Relaxed crystal structures

LiMgTaO4 (P4122), relaxed in r2SCAN:
{"group": "P4_122", "cell": {"a": 6.1, "c": 8.397}, "sites": [["Li", "4a", 0, 0.2144, 0], ["Ta", "4b", 0.5, 0.219, 0], ["Mg", "4c", 0.2555, 0.2555, 0.375], ["O", "8d", 0.9796, 0.2652, 0.2551], ["O", "8d", 0.5161, 0.2689, 0.2336]]}

NaLi2TaO4 (C2/c), relaxed in r2SCAN:
{"group": "C2/c", "cell": {"a": 8.601, "b": 8.631, "c": 9.822, "beta": 114.15}, "sites": [["Ta", "8f", 0.0718, 0.8696, 0.1246], ["Na", "8f", 0.5579, 0.8835, 0.1248], ["Li", "8f", 0.3204, 0.1208, 0.1374], ["Li", "8f", 0.8017, 0.1268, 0.1133], ["O", "8f", 0.2887, 0.8783, 0.1194], ["O", "8f", 0.8417, 0.893, 0.1527], ["O", "8f", 0.0578, 0.1142, 0.0971], ["O", "8f", 0.0613, 0.6513, 0.1305]]}
